Relaxed surfaces of ReTi2 (I4/mmm)

Miller indices refer to the conventional cell with roughly a = 3.1 Å, c = 9.5 Å. A slab's termination, or an adsorbate's site, needn't be the most stable one. Unless it was free, the lattice is the bulk crystal's, which may come from another functional.

A (001) slab (3 Re and 6 Ti atoms), relaxed in PBEsol:
9
Lattice="3.1294 0 0 0 3.1294 0 0 0 27.0625" pbc="T T F"
Ti 0 0 7.409
Re 1.565 1.565 8.772
Ti 0 0 10.271
Ti 1.565 1.565 12.069
Re 0 0 13.531
Ti 1.565 1.565 14.993
Ti 0 0 16.792
Re 1.565 1.565 18.29
Ti 0 0 19.653
